Relaxed surfaces of Ge2Nb2O7 (P21)

Miller indices refer to the conventional cell with roughly a = 8.0 Å, b = 5.8 Å, c = 13.7 Å, beta = 95.8°. A slab's termination, or an adsorbate's site, needn't be the most stable one. Unless it was free, the lattice is the bulk crystal's, which may come from another functional.

A (001) slab (8 Ge, 8 Nb and 28 O atoms), relaxed in r2SCAN:
44
Lattice="5.6976 0 0 0 7.9082 0 0 0 26.6085" pbc="T T F"
Ge 2.558 5.428 6.909
O 1.148 4.524 7.62
O 0.985 0.86 7.739
O 3.911 4.667 7.85
O 3.747 0.472 8.094
Ge 2.399 1.748 8.562
Nb 5.462 4.542 8.902
Nb 5.355 0.426 8.981
O 5.603 6.494 9.149
O 5.348 2.662 9.404
O 1.717 0.747 10.263
O 1.402 4.583 10.389
O 4.429 4.748 10.736
O 4.583 0.699 10.816
Ge 5.189 2.436 11.391
Nb 2.611 4.536 11.694
O 3.182 2.633 11.753
Nb 2.667 0.597 11.871
Ge 5.061 6.133 11.924
O 3.075 6.566 11.87
O 1.349 0.689 13.116
O 1.61 4.402 13.285
O 4.459 4.87 13.323
O 4.198 0.674 13.493
Nb 5.515 0.766 14.737
O 0.227 2.705 14.738
Ge 2.212 3.138 14.685
Nb 5.459 4.735 14.915
O 0.333 6.639 14.856
Ge 2.34 6.835 15.217
O 1.735 0.664 15.793
O 1.58 4.524 15.873
O 4.25 4.688 16.219
O 4.566 0.616 16.346
O 2.5 6.61 17.204
O 2.754 2.777 17.46
Nb 2.506 0.937 17.627
Nb 2.613 4.729 17.707
Ge 5.247 7.524 18.047
O 0.898 0.891 18.515
O 1.062 4.604 18.758
O 3.834 0.503 18.869
O 3.996 4.747 18.988
Ge 5.406 3.843 19.7

A (012) slab (24 Ge, 24 Nb and 84 O atoms), relaxed in r2SCAN with the first 51 atoms held:
132
Lattice="7.9082 0 0 -1.363 17.5768 0 0 0 27.7145" pbc="T T F"
Ge 1.032 7.739 11.492
Ge 0.515 2.559 11.649
Ge 5.014 2.589 11.597
O 3.178 13.318 11.642
O -0.644 13.341 11.728
Ge 4.79 8.271 11.808
Ge 5.514 12.467 11.776
O -0.705 9.903 12.137
O 3.184 5.511 12.302
O 3.547 9.736 12.254
O 7.245 5.504 12.385
Ge 1.531 16.878 12.54
Ge 6.03 16.832 12.577
O 6.837 2.262 12.733
O 3.618 2.245 12.784
O -0.292 15.809 13.044
O 2.927 15.762 13.068
O 5.284 13.894 13.169
Nb -0.415 13.932 13.631
O 1.382 13.741 13.733
Nb 3.422 14.09 13.683
Nb -0.594 10.099 13.933
Nb 3.173 5.842 14.063
O 7.25 7.792 14.08
Nb 3.372 10.231 14.059
O -0.7 11.942 14.125
O 3.362 12.023 14.105
Nb 7.14 5.987 14.174
O 1.354 9.792 14.224
O 2.827 0.103 14.256
O 7.486 0.084 14.341
O 2.999 7.703 14.265
O 5.297 9.813 14.415
Nb 3.123 1.904 14.531
O 1.248 5.558 14.533
O 5.191 5.749 14.524
O 1.261 2.443 14.643
Nb 6.96 1.981 14.68
O 5.163 1.91 14.884
O 3.367 4.043 14.969
O 7.189 3.954 14.96
O -0.94 14.568 15.449
O 3.718 14.65 15.417
Ge 1.756 8.377 15.64
Ge 1.032 4.045 15.83
Ge 3.651 16.472 15.935
O 3.178 9.624 15.98
Ge -0.848 16.443 15.987
Ge 4.79 4.577 16.146
Ge 5.514 8.773 16.114
O -0.644 9.647 16.066
Ge 5.821 16.347 7.247
Ge 5.939 12.191 7.529
O -0.419 16.859 7.615
O 3.344 9.375 7.933
O 6.772 13.877 7.943
O 6.969 9.182 8.032
O 4.225 12.998 7.989
Ge 2.892 2.834 8.19
O 3.129 6.064 8.255
Ge 7.322 3.352 8.443
O 4.331 1.485 8.521
O 7.328 5.187 8.483
O 5.312 17.359 8.785
O 1.416 1.771 8.979
O 3.434 15.49 9.242
Nb 4.831 0.003 9.449
O 6.91 11.623 9.368
Nb -0.251 17.553 9.404
Nb 3.506 13.679 9.524
Nb 3.182 9.519 9.61
Nb 7.097 9.654 9.651
O 1.393 13.416 9.747
Nb -0.516 13.819 9.703
O 1.525 17.183 9.67
O 3.101 3.75 9.781
Nb 3.162 5.676 9.913
O 3.069 11.457 9.926
O 1.198 9.267 10.072
O -0.584 15.585 10.078
O 7.4 3.486 10.315
O 5.221 5.665 10.294
Nb 7.053 5.708 10.268
O 5.183 9.419 10.256
O 5.312 13.621 10.293
O 1.249 6.098 10.459
O 7.168 7.625 10.528
O 3.371 7.716 10.616
O 5.118 0.714 11.113
O 0.384 0.523 11.264
Ge 1.859 12.019 11.255
Ge 6.217 12.717 16.121
O 7.318 6.25 16.477
O 3.144 1.724 16.708
O 7.314 1.849 16.746
O 3.551 5.824 16.952
O -0.19 12.132 16.986
Ge 1.506 13.131 16.953
O 1.883 16.043 16.975
O 5.322 16.191 17.201
O 5.276 10.208 17.523
O 1.453 10.13 18.011
Nb -0.372 10.169 17.974
O 2.971 12.222 17.972
Nb 3.464 10.186 18.134
Nb -0.485 6.401 18.23
Nb 7.007 2.528 18.417
Nb 3.354 1.873 18.481
O -0.568 8.339 18.52
O 7.279 4.333 18.665
Nb 3.69 6.493 18.684
O 3.365 8.362 18.686
O 0.944 13.963 18.672
Nb 1.502 15.859 18.7
O 5.185 2.203 18.846
O 1.324 6.108 18.842
O 5.537 6.393 18.84
Nb 5.285 15.612 19.034
O 2.335 3.264 19.081
O -0.452 16.212 19.116
O 3.368 15.421 19.184
O 3.03 0.191 19.275
O 5.831 13.828 19.294
O -0.733 11.339 19.431
O 0.089 1.46 19.538
Ge 3.361 12.591 19.778
O 3.825 10.819 19.874
Ge -0.495 13.03 20.078
Ge 1.682 4.709 20.229
O 3.377 5.475 20.205
O 5.367 16.784 20.45
Ge -0.803 17.534 20.591

A (100) slab (16 Ge, 16 Nb and 56 O atoms), relaxed in r2SCAN with the first 34 atoms held:
88
Lattice="5.6976 0 0 0 13.4519 0 0 0 30.2065" pbc="T T F"
Ge 2.874 12.552 11.779
Nb 2.708 2.565 11.861
O 1.043 1.534 12.09
Ge 5.094 8.782 12.682
O 5.229 10.784 12.709
O 3.126 8.495 12.929
O 0.146 5.498 13.341
O 2.909 2.825 13.641
Ge 2.141 5.697 13.724
Ge 5.665 1.235 13.953
O 0.754 12.965 14.061
Nb 5.493 11.453 14.512
O 1.458 10.165 14.704
O 1.531 7.22 14.818
Nb 2.584 8.777 14.835
O 4.44 9.576 14.949
O 3.942 12.373 14.916
O 1.093 1.881 15.29
O 1.591 4.677 15.258
Nb 5.432 5.476 15.372
O 4.38 7.033 15.388
O 4.306 4.088 15.502
Nb 2.644 2.8 15.694
O 3.602 1.288 16.146
Ge 2.816 13.019 16.254
Ge 4.99 8.556 16.483
O 0.06 11.428 16.566
O 2.995 8.756 16.866
O 0.277 5.758 17.278
O 2.38 3.469 17.498
Ge 2.245 5.471 17.524
O 3.892 12.719 18.117
Nb 5.557 11.688 18.345
Ge 0.025 1.701 18.428
O 2.316 1.976 6.773
O 1.378 5.719 7.013
Ge 2.563 7.355 7.104
O 4.858 3.339 7.349
O 4.151 6.305 7.254
Nb 5.465 5.112 7.631
Nb 3.553 1.986 7.949
O 4.093 0.212 8.204
Ge 3.599 11.853 8.344
O 5.363 10.998 8.629
O 2.601 7.728 8.97
O 2.672 2.709 9.54
O 0.213 5.094 9.451
Ge 2.363 4.652 9.721
O 3.716 11.894 10.3
Nb 5.575 10.823 10.427
Ge 0 0.901 10.558
O 1.467 9.748 10.695
Nb 2.578 8.142 10.768
O 4.434 9.233 10.826
O 0.671 12.612 10.831
O 4.109 6.589 11.161
O 1.311 6.901 11.263
O 1.624 4.174 11.36
Nb 5.399 5.365 11.442
O 3.745 0.909 11.488
O 4.344 3.824 11.473
O 1.495 10.429 18.734
O 0.896 13.344 18.719
Nb 2.55 8.888 18.764
O 4.472 10.079 18.847
O 4.16 7.353 18.944
O 1.26 7.664 19.046
O 3.519 1.641 19.376
O 1.585 5.021 19.38
Nb 5.427 6.112 19.439
O 4.316 4.506 19.511
Ge 2.848 13.352 19.649
Nb 2.726 3.43 19.78
O 0.867 2.359 19.907
Ge 5.212 9.601 20.486
O 5.521 11.544 20.666
O 3.062 9.16 20.756
O 5.45 6.526 21.236
O 2.514 3.255 21.578
Ge 0.75 2.4 21.862
O 1.245 0.59 22.002
Nb 0.704 12.267 22.257
Nb 2.616 9.142 22.576
O 2.009 10.914 22.857
O 1.302 7.948 22.953
Ge 5.411 6.898 23.102
O 4.227 8.534 23.194
O 5.165 12.277 23.433

A (012) slab (24 Ge, 24 Nb and 84 O atoms), relaxed in r2SCAN with the first 51 atoms held:
132
Lattice="7.9082 0 0 -1.363 17.5768 0 0 0 28.0046" pbc="T T F"
Ge 1.032 11.433 11.623
Ge 5.014 6.282 11.728
Ge 0.515 6.253 11.779
O 3.178 17.011 11.772
Ge 4.79 11.965 11.939
Ge 5.514 16.161 11.907
O -0.644 17.035 11.859
O -0.705 13.597 12.267
O 3.184 9.205 12.433
O 3.547 13.43 12.385
O -0.663 9.198 12.516
Ge 7.393 2.949 12.707
Ge 2.894 2.995 12.67
O 3.618 5.939 12.914
O 6.837 5.955 12.863
O 1.071 1.926 13.174
O 4.29 1.879 13.199
O 6.647 0.011 13.3
Nb 0.948 0.049 13.762
Nb 4.785 0.207 13.813
O 1.382 17.435 13.864
Nb -0.594 13.792 14.064
Nb 3.173 9.536 14.194
O -0.658 11.486 14.211
Nb 3.372 13.925 14.189
O 3.362 15.716 14.235
Nb 7.14 9.681 14.305
O -0.7 15.635 14.256
O 2.827 3.797 14.386
O 2.999 11.397 14.395
O 1.354 13.485 14.355
O 7.486 3.778 14.472
O 5.297 13.506 14.545
Nb 3.123 5.598 14.662
O 1.248 9.251 14.664
O 5.191 9.443 14.654
Nb 6.96 5.675 14.811
O 1.261 6.137 14.774
O 5.163 5.604 15.015
O 7.189 7.648 15.091
O 3.367 7.736 15.1
O 5.081 0.767 15.548
O 0.423 0.685 15.58
Ge 1.756 12.071 15.77
Ge 1.032 7.739 15.961
Ge 0.515 2.559 16.117
Ge 5.014 2.589 16.066
O 3.178 13.318 16.11
Ge 5.514 12.467 16.245
O -0.644 13.341 16.197
Ge 4.79 8.271 16.277
Ge 0.317 1.474 6.717
Ge 5.303 10.305 7.517
O 0.701 2.846 7.783
O 0.618 0.135 7.935
O 3.62 17.181 7.903
O 3.39 12.889 8.113
O -0.949 12.792 8.246
Ge 2.729 6.435 8.287
O 3.869 9.783 8.532
Ge 7.384 6.114 8.631
O 6.627 9.505 8.565
O 4.131 5.243 8.693
O 1.214 5.42 9.061
O 6.717 4.342 9.207
O 5.038 1.881 9.55
Nb 1.013 3.395 9.61
Nb 4.898 3.817 9.613
Nb 3.498 17.529 9.564
O 2.801 3.286 9.724
O -0.607 15.272 9.719
Nb -0.51 17.283 9.721
Nb 3.213 13.24 9.767
O 2.959 7.522 9.856
Nb -0.765 13.341 9.854
O 1.401 17.24 9.904
O 3.034 15.168 9.952
O 0.605 1.618 10.199
Nb 3.222 9.316 10.233
O 5.329 17.088 10.202
O -0.48 7.214 10.322
O 1.239 12.882 10.262
Nb 6.997 9.312 10.38
O 5.208 13.139 10.41
O 1.322 9.754 10.455
O -0.715 11.253 10.718
O 3.409 11.394 10.749
O 5.203 9.208 10.78
O 4.959 4.41 11.35
Ge 1.896 15.743 11.364
O 0.437 4.195 11.485
Ge 6.226 16.421 16.279
O -0.657 9.876 16.559
O 7.226 5.283 16.846
O 3.099 5.416 16.871
Ge 1.566 16.952 16.95
O 3.552 9.623 17.075
O -0.15 15.876 17.166
O 2.902 15.794 17.34
O 6.865 2.12 17.426
O 3.58 2.316 17.398
O 5.291 13.951 17.505
Nb -0.358 13.999 18.088
Nb 3.466 14.199 18.137
Nb -0.586 10.256 18.303
O 1.444 13.927 18.377
O -0.545 12.086 18.589
Nb 3.074 5.492 18.654
Nb 7.053 5.474 18.65
O 3.501 12.183 18.713
Nb 3.813 10.383 18.756
O 2.932 0.109 18.912
O 7.066 7.15 19.043
O 0.911 9.456 19.033
Nb 3.202 1.862 19.094
O 1.107 5.044 19.143
O 5.044 5.098 19.108
O 5.617 9.926 19.084
Nb 7.045 1.778 19.225
O 2.875 7.198 19.179
O 7.017 0.023 19.503
O 1.108 2.179 19.551
O -1.091 14.828 19.591
O 4.086 14.955 19.71
O 5.056 2.095 19.842
O 6.991 3.745 19.999
O 3.075 3.806 19.954
O 3.092 9.663 20.3
Ge 1.74 8.405 20.364
Ge 5.544 15.67 20.616
Ge 1.154 3.86 20.664
Ge 5.094 3.944 20.714

A (101) slab (16 Ge, 16 Nb and 56 O atoms), relaxed in r2SCAN:
88
Lattice="5.6976 0 0 0 16.2804 0 0 0 29.0081" pbc="T T F"
O 5.164 5.842 7.446
O 5.396 0.496 7.658
O 1.078 8.35 7.807
Ge 2.525 9.414 8.11
Ge 4.98 4.203 8.348
O 3.827 8.198 8.278
O 3.13 4.103 8.602
Nb 5.456 7.268 8.594
O 1.52 15.073 9.206
Nb 5.619 16.101 9.207
O 1.381 6.198 9.47
O 4.231 14.854 9.556
O 4.516 5.765 9.914
Nb 2.559 5.031 10.122
O 5.606 8.187 10.424
Ge 0.089 12.202 10.356
O 0.15 1.282 10.494
Nb 2.685 14.358 10.597
Ge 2.157 1.846 10.658
O 1.512 3.604 10.849
O 3.375 12.636 11.01
O 3.908 10.123 11.392
O 0.929 10.839 11.377
O 0.879 13.578 11.361
O 4.402 3.662 11.482
Ge 5.001 5.579 11.758
Nb 5.452 9.219 11.906
O 2.876 15.524 11.941
O 3.05 5.933 11.976
Nb 5.45 2.344 12.285
Ge 2.733 11.293 12.293
O 1.664 1.654 12.477
O 1.511 8.356 12.788
O 4.326 1.158 13.03
O 4.502 7.928 13.059
Ge 5.585 14.188 13.095
Nb 2.564 7.06 13.55
Nb 2.62 0.166 13.796
O 0.275 3.473 13.818
O 1.046 15.469 13.789
O 5.249 10.164 13.97
Ge 2.263 3.409 14.145
O 0.667 12.773 14.093
O 1.346 6.029 14.401
O 4.195 5.748 14.607
Ge 5.112 8.367 14.864
O 3.516 15.284 14.916
O 2.4 1.613 15.038
O 3.124 8.304 15.19
Nb 5.469 11.611 15.212
O 3.895 12.588 15.219
Nb 5.413 4.717 15.458
O 1.653 3.849 15.949
Ge 2.736 13.87 15.913
O 1.477 10.619 15.978
O 4.36 3.42 16.22
O 4.513 10.123 16.531
Ge 5.582 0.484 16.715
Nb 2.601 9.433 16.724
O 0.201 5.844 17.032
Nb 2.603 2.557 17.102
O 0.027 12.533 17.067
Ge 2.153 6.198 17.251
O 1.553 8.115 17.526
O 3.778 0.937 17.631
O 1.059 1.654 17.617
O 3.728 14.479 17.647
O 0.527 15.422 17.998
O 4.36 8.173 18.159
Ge 5.006 9.931 18.35
Nb 5.533 13.7 18.411
O 2.999 10.495 18.514
O 2.758 3.59 18.584
Ge 2.938 15.855 18.653
Nb 5.408 6.746 18.886
O 1.668 6.012 19.094
O 4.23 5.579 19.538
O 1.383 13.203 19.452
Nb 2.77 11.957 19.801
O 4.369 12.984 19.802
Nb 2.608 4.509 20.414
O 0.281 7.674 20.406
O 0.978 3.579 20.73
Ge 2.131 7.573 20.66
Ge 5.374 2.363 20.898
O 3.927 3.427 21.201
O 2.547 11.28 21.35
O 2.315 5.935 21.562

A (110) slab (24 Ge, 24 Nb and 84 O atoms), relaxed in r2SCAN with the first 57 atoms held:
132
Lattice="9.7469 0 0 -1.1059 13.4064 0 0 0 28.7783" pbc="T T F"
O 3.962 1.41 11.713
Ge 6.491 8.543 11.869
O 8.317 3.62 12.005
O 8.434 6.465 12.02
O 6.226 10.53 11.962
O 3.467 4.175 12.136
O 5.792 5.19 12.089
O 4.241 12.555 12.159
O 3.648 6.742 12.344
O 1.013 8.065 12.329
O -0.847 11.888 12.322
O 8.265 9.144 12.439
O 3.541 9.688 12.352
Ge 1.262 12.363 12.543
Nb 2.653 2.225 12.732
Nb 7.619 5.098 12.883
O 1.853 0.641 13.244
Nb 2.891 8.241 13.187
O 6.603 1.28 13.55
Ge 4.3 5.267 13.48
Nb 7.828 10.765 13.536
Ge 8.485 0.799 13.622
O 6.833 12.397 14.116
O 4.154 2.374 14.151
O 1.731 3.441 14.191
Ge 0.173 7.795 14.17
O 1.736 11.754 14.24
O 1.538 6.379 14.317
O 6.731 6.676 14.321
O 6.538 3.967 14.403
O 8.932 4.907 14.501
O 1.648 8.941 14.624
O 6.622 9.502 14.649
O 4.136 8.061 14.745
O -0.58 10.615 14.743
Nb 5.729 2.242 15.032
Nb 1.064 4.778 15.18
Ge 4.878 12.193 15.215
Nb 6.095 7.923 15.469
Nb 1.231 10.789 15.733
O 5.588 0.517 16.027
Ge 7.606 4.509 15.951
O 7.714 2.509 16.076
Ge 2.422 0.635 16.2
O 0.631 1.135 16.328
Ge 3.161 8.268 16.483
O 4.987 3.345 16.619
O 5.103 6.19 16.635
O 2.896 10.256 16.577
O 2.461 4.915 16.704
O 0.137 3.9 16.75
O 0.911 12.28 16.774
O 7.43 7.79 16.944
O 5.57 11.614 16.937
O 0.317 6.467 16.959
O 0.21 9.413 16.966
O 4.934 8.869 17.054
O 6.572 4.101 7.116
O 9.141 5.353 7.413
O 2.203 5.551 7.409
O 7.152 7.168 7.502
O 4.698 8.698 7.606
O 1.23 10.401 7.66
O 7.247 10.125 7.835
Ge 4.135 12.743 7.81
O 5.439 1.28 7.888
Ge 7.467 5.543 8.121
Nb 6.069 2.905 8.413
Nb 6.438 8.724 8.394
Nb 0.886 5.629 8.496
O 2.333 12.874 8.55
Ge 3.66 8.346 9.043
O 0.273 1.573 9.102
Ge 2.311 0.892 9.227
Nb 1.332 11.173 9.174
O 7.543 2.596 9.486
O 4.778 3.765 9.513
O 0.405 7.263 9.513
O 4.837 6.705 9.618
O 4.941 12.282 9.559
O 0.189 4.28 9.867
O 0.206 12.8 9.868
O 5.128 9.309 10.014
O 2.447 5.377 10.113
O 2.888 10.665 10.076
O 7.54 8.31 10.187
O 0.122 9.976 10.276
Nb 9.221 2.458 10.42
Nb 4.306 5.264 10.551
Ge 8.159 12.51 10.601
Nb -0.379 8.315 10.836
Nb 4.604 11.079 10.92
Ge 5.739 0.815 11.524
O 1.287 2.766 11.515
Ge 1.213 4.818 11.474
O 8.867 0.832 11.567
Ge 7.618 12.187 16.865
Nb 9.037 1.95 17.327
Nb 4.236 4.84 17.459
Nb -0.57 7.917 17.65
O 8.184 0.36 17.746
O 3.348 1.123 17.933
Ge 5.211 0.527 18.046
Nb 4.506 10.443 18.096
Ge 1.02 4.85 18.173
O 3.381 12.109 18.443
O 8.32 11.498 18.536
O 7.938 3.312 18.559
O 2.622 3.566 18.862
O 3.457 6.129 18.956
Ge 1.512 11.616 18.967
O 0.37 1.934 19.151
O 5.114 3.936 19.346
O 3.456 9.333 19.301
Nb 2.217 1.59 19.446
O 0.729 8.059 19.394
O 8.078 7.759 19.466
O 5.851 10.598 19.512
Ge 6.479 6.895 19.741
Nb 2.631 7.664 19.707
O 1.022 13.133 19.832
Nb 6.9 3.632 19.955
Nb 7.495 11.267 20.12
Ge 3.404 4.082 20.521
O 7.291 5.373 20.498
O 8.556 10 20.945
O 3.05 2.198 20.965
Ge -0.501 8.194 20.951
O 7.297 12.95 20.956
O 7.387 2.226 21.113
Ge 8.943 1.24 21.383
O 2.686 7.465 21.411

A (010) slab (32 Ge, 32 Nb and 112 O atoms), relaxed in r2SCAN with the first 68 atoms held:
176
Lattice="13.4519 0 0 1.6026 15.7351 0 0 0 26.2249" pbc="T T F"
Ge 8.556 5.313 11.336
Ge 9.357 13.181 11.336
Ge 8.782 1.513 11.441
Ge 9.583 9.38 11.441
O 10.784 1.539 11.576
O 11.586 9.407 11.576
Nb 5.255 0.237 11.77
Nb 11.453 3.343 11.84
Nb 5.476 4.202 11.779
Nb 6.057 8.105 11.77
Nb 12.254 11.21 11.84
Nb 6.277 12.07 11.779
Nb 11.688 7.176 11.903
Nb 12.489 15.043 11.903
Ge 1.235 2.783 12.011
Ge 2.036 10.651 12.011
O 11.428 5.396 12.105
Ge 1.701 7.258 12.069
O 12.229 13.264 12.105
Ge 2.503 15.126 12.069
O 5.498 2.171 12.19
O 6.299 10.039 12.19
O 5.758 6.108 12.322
O 6.56 13.976 12.322
O 12.965 2.891 12.798
O 13.767 10.759 12.798
O 13.396 7.53 12.875
O 14.198 15.397 12.875
O 1.534 0.92 13.088
O 1.881 4.121 13.137
O 2.335 8.788 13.088
O 2.682 11.988 13.137
O 6.901 0.006 13.377
O 7.702 7.873 13.377
O 10.165 3.535 13.502
O 10.966 11.402 13.502
O 7.22 3.649 13.575
O 4.677 4.088 13.636
O 10.528 7.58 13.57
O 8.022 11.516 13.575
O 5.478 11.956 13.636
O 11.33 15.448 13.57
O 4.217 0.293 13.686
O 5.018 8.161 13.686
Ge 5.697 2.554 14.185
Ge 6.498 10.422 14.185
Ge 5.471 6.355 14.29
Ge 6.273 14.222 14.29
O 3.469 6.328 14.425
O 4.27 14.196 14.425
Nb 8.777 3.665 14.628
Nb 8.998 7.63 14.619
Nb 9.578 11.533 14.628
Nb 9.799 15.498 14.619
Nb 2.8 4.525 14.689
Nb 3.601 12.392 14.689
Nb 2.565 0.692 14.752
Nb 3.366 8.559 14.752
Ge 12.552 0.609 14.918
Ge 13.019 5.084 14.86
Ge 13.353 8.477 14.918
Ge 13.82 12.952 14.86
O 2.825 2.471 14.954
O 8.756 5.696 15.039
O 3.627 10.339 14.954
O 9.557 13.564 15.039
O 8.495 1.759 15.171
O 9.296 9.627 15.171
Ge 5.497 3.161 6.856
Ge 6.299 11.029 6.856
Ge 5.986 7.18 7.209
Ge 6.787 15.047 7.209
O 4.063 4.103 7.517
O 4.864 11.97 7.517
O 9.676 3.582 7.662
O 7.574 7.827 7.723
O 10.477 11.449 7.662
O 8.375 15.695 7.723
O 4.128 0.646 7.859
O 10.406 7.432 7.921
O 4.93 8.514 7.859
O 11.207 15.3 7.921
O 6.799 3.638 8.017
O 7.601 11.505 8.017
O 1.06 0.504 8.07
O 1.861 8.372 8.07
Nb 8.512 3.635 8.897
Nb 9.043 7.589 8.929
Nb 9.313 11.502 8.897
Nb 9.844 15.457 8.929
Nb 3.042 4.643 9.002
O 1.207 4.894 9.042
Nb 3.843 12.51 9.002
O 2.008 12.762 9.042
Nb 2.651 0.709 9.061
Ge 12.784 5.198 9.055
O 3.551 6.39 9.073
Nb 3.452 8.577 9.061
Ge 13.585 13.066 9.055
O 4.353 14.257 9.073
Ge 13.039 0.722 9.177
Ge 13.84 8.59 9.177
O 2.686 2.515 9.278
O 3.488 10.383 9.278
O 8.642 5.66 9.441
O 9.444 13.528 9.441
O 8.46 1.712 9.55
O 9.261 9.579 9.55
O 12.441 3.78 10.343
O 13.242 11.648 10.343
O 12.788 6.762 10.387
O 13.589 14.629 10.387
O 0.852 0.493 10.57
O 7.296 7.823 10.554
O 1.653 8.361 10.57
O 8.098 15.691 10.554
O 4.028 4.311 10.724
O 4.83 12.179 10.724
O 3.721 0.397 10.818
O 9.557 3.767 10.83
O 6.973 4.205 10.768
O 4.522 8.265 10.818
O 10.359 11.635 10.83
O 7.774 12.073 10.768
O 10.03 7.533 10.884
O 10.832 15.401 10.884
O 0.825 0.132 15.681
O 1.626 8 15.681
O 1.363 5.267 15.787
O 12.429 6.746 15.85
O 2.164 13.135 15.787
O 13.23 14.613 15.85
O 12.596 3.847 16.26
O 13.398 11.714 16.26
O 3.601 0.278 16.395
O 4.096 4.505 16.409
O 7.697 7.851 16.371
O 4.402 8.146 16.395
O 4.897 12.373 16.409
O 8.499 15.718 16.371
O 9.342 3.643 16.596
O 10.144 11.511 16.596
Ge 1.962 6.777 17.131
Ge 2.763 14.644 17.131
Ge 8.522 1.873 17.208
Ge 8.572 5.225 17.229
Ge 9.323 9.741 17.208
Ge 9.374 13.092 17.229
Nb 5.255 0.231 17.26
O 6.917 4.299 17.323
Nb 6.056 8.098 17.26
O 7.718 12.167 17.323
O 9.993 0.613 17.39
O 10.794 8.48 17.39
Nb 12.107 7.201 17.626
Nb 12.908 15.068 17.626
Nb 5.148 4.695 17.848
Nb 5.949 12.562 17.848
O 13.864 7.527 18.031
O 14.665 15.395 18.031
Nb 12.809 3.894 18.095
Nb 13.61 11.761 18.095
O 5.328 1.741 18.151
O 6.129 9.608 18.151
O 5.562 6.487 18.285
O 6.363 14.354 18.285
O 11.782 5.553 18.486
O 12.583 13.421 18.486
O 1.218 3.942 18.627
O 2.02 11.81 18.627
O 12.047 2.505 18.772
O 12.849 10.372 18.772
O 3.995 4.094 19.232
O 4.797 11.961 19.232
Ge 2.587 2.939 19.307
Ge 3.388 10.807 19.307
